Relaxed point defects in CeHf3O8 (P1)

Each is one defect in a periodic cell, named by the atoms that it adds and removes. Nearby atoms may have rearranged, and its site needn't be the most stable one. Unless it was free, the lattice is the bulk crystal's, which may come from another functional.

La in place of one Ce atom (Ce15Hf48LaO128, charge -1), relaxed in r2SCAN:
192
Lattice="10.0154 10.3547 -0.0058 -0.3626 10.0837 10.6148 10.2382 -0.2548 10.6152" pbc="T T T"
O 1.553 1.435 1.229
O 6.504 6.563 1.173
O 4.018 5.984 1.925
O 8.993 11.217 2.009
Hf 7.482 5.216 2.713
Hf 12.476 10.416 2.696
O 3.599 3.503 3.428
O 8.616 8.681 3.441
O 6.078 6.494 3.722
O 11.068 11.678 3.744
O 1.131 3.83 3.915
O 6.279 3.826 3.912
O 6.132 8.998 3.915
O 11.296 9.011 3.915
O 3.353 0.838 4.462
O 3.208 6.004 4.47
O 8.357 5.999 4.476
O 8.175 11.153 4.521
Hf 2.365 2.54 5.048
Hf 7.387 7.72 5.044
Ce 4.971 5.061 5.295
Ce 10.126 5.061 5.293
Ce 9.974 10.233 5.283
O 4.037 3.125 6.054
O 3.904 8.288 6.058
O 9.057 8.286 6.058
O 8.904 13.465 6.06
O 6.611 1.262 6.481
O 1.316 6.434 6.479
O 6.472 6.436 6.476
O 11.624 6.439 6.473
O 6.314 11.614 6.486
O 11.471 11.615 6.478
O 6.518 3.784 6.64
O 6.377 8.959 6.642
O 11.523 8.961 6.641
O 11.374 14.135 6.641
O 9.143 5.848 7.235
O 3.986 5.85 7.237
O 3.839 11.027 7.231
O 8.996 11.024 7.238
O 14.13 11.036 7.209
O 8.847 16.193 7.233
Hf 5.142 2.489 7.71
Hf 5.019 7.658 7.715
Hf 10.169 7.657 7.709
Hf 10.015 12.83 7.712
Hf 7.447 5.093 8.018
Hf 12.6 5.097 8.024
Hf 7.301 10.269 8.018
Hf 12.451 10.273 8.014
Hf 17.588 10.291 8.013
Hf 12.305 15.439 8.017
O 8.724 3.393 8.733
O 8.586 8.549 8.743
O 13.73 8.555 8.739
O 8.423 13.708 8.739
O 13.573 13.725 8.734
O 3.464 8.551 8.752
O 6.043 6.367 9.032
O 11.199 6.371 9.03
O 5.892 11.535 9.031
O 11.042 11.537 9.027
O 16.124 11.55 9.018
O 10.893 16.691 9.028
O 6.244 3.705 9.216
O 11.4 3.714 9.225
O 1.004 8.819 9.158
O 6.12 8.873 9.223
O 11.254 8.876 9.215
O 16.409 8.881 9.208
O 5.951 14.039 9.218
O 11.106 14.041 9.22
O 18.386 11.101 9.719
O 3.171 5.869 9.776
O 8.326 5.875 9.777
O 13.484 5.882 9.779
O 3.03 11.033 9.787
O 8.174 11.042 9.781
O 13.324 11.044 9.776
O 8.008 16.182 9.784
Hf 7.483 2.417 10.344
Hf 12.504 7.597 10.349
Hf 2.192 7.579 10.359
Hf 7.353 7.587 10.356
Hf 7.198 12.757 10.355
Hf 12.351 12.758 10.352
Ce 4.936 4.934 10.604
Ce 10.092 4.927 10.604
Ce 4.788 10.087 10.601
Ce 9.943 10.101 10.597
Ce 15.106 10.111 10.593
Ce 9.795 15.277 10.604
O 9.159 2.989 11.364
O 3.882 8.135 11.36
O 9.025 8.157 11.366
O 14.178 8.166 11.366
O 3.726 13.326 11.36
O 8.876 13.321 11.36
O 14.021 13.346 11.359
O 8.721 18.386 11.38
O 6.437 6.306 11.787
O 11.587 6.321 11.785
O 6.289 11.476 11.786
O 11.435 11.479 11.779
O 16.572 11.503 11.781
O 11.3 16.631 11.781
O 11.632 3.683 11.942
O 11.496 8.834 11.944
O 16.657 8.839 11.949
O 6.345 8.825 11.951
O 6.194 13.994 11.95
O 11.345 13.992 11.951
O 16.484 14.021 11.957
O 11.248 19.137 11.974
O 9.104 5.724 12.547
O 3.822 10.873 12.549
O 8.96 10.889 12.543
O 14.106 10.905 12.534
O 13.967 16.07 12.543
O 8.835 16.015 12.569
Hf 10.273 2.357 13.027
Hf 4.976 7.527 13.024
Hf 10.136 7.532 13.02
Hf 15.294 7.535 13.017
Hf 4.823 12.691 13.019
Hf 9.98 12.699 13.019
Hf 15.136 12.709 13.014
Hf 9.844 17.866 13.01
Hf 12.563 4.967 13.326
Hf 7.264 10.135 13.329
Hf 12.42 10.14 13.323
Hf 17.572 10.153 13.335
Hf 12.27 15.308 13.324
Hf 17.427 15.315 13.329
O 13.698 8.422 14.047
O 8.385 13.574 14.05
O 13.545 13.596 14.045
O 8.543 8.418 14.051
O 18.702 13.608 14.063
O 13.413 18.765 14.056
O 11.16 6.237 14.339
O 5.86 11.407 14.338
O 11.017 11.408 14.327
O 16.161 11.42 14.335
O 10.873 16.582 14.337
O 16.023 16.588 14.333
O 6.071 8.741 14.527
O 11.222 8.744 14.518
O 11.069 13.916 14.527
O 16.225 13.922 14.529
O 8.29 5.747 15.09
O 8.143 10.912 15.09
O 13.303 10.921 15.08
O 13.153 16.092 15.083
Hf 7.312 7.458 15.667
Hf 12.468 7.465 15.657
Hf 7.164 12.627 15.662
Hf 12.319 12.632 15.655
Hf 17.469 12.638 15.668
Hf 12.175 17.808 15.656
Ce 10.05 4.797 15.912
Ce 4.745 9.961 15.899
Ce 9.911 9.969 15.91
Ce 15.066 9.976 15.909
Ce 14.914 15.149 15.906
O 8.989 8.025 16.673
O 8.839 13.202 16.669
O 13.989 13.208 16.672
O 13.84 18.38 16.676
O 11.399 11.351 17.061
O 16.412 16.526 17.088
O 11.468 8.703 17.228
O 16.308 19.045 17.243
O 11.313 13.87 17.261
O 16.46 13.874 17.257
O 13.928 15.941 17.846
O 8.929 10.758 17.857
Hf 10.107 7.399 18.33
Hf 9.953 12.573 18.325
Hf 15.099 12.574 18.328
Hf 14.958 17.75 18.326
Hf 12.39 9.999 18.628
Hf 17.39 15.179 18.631
O 18.511 18.611 19.343
O 13.518 13.473 19.358
O 11.043 11.315 19.595
O 15.98 16.449 19.637
Hf 12.287 12.497 20.972
Hf 17.306 17.668 20.961
La 9.862 9.848 21.19
Ce 14.885 15.015 21.217
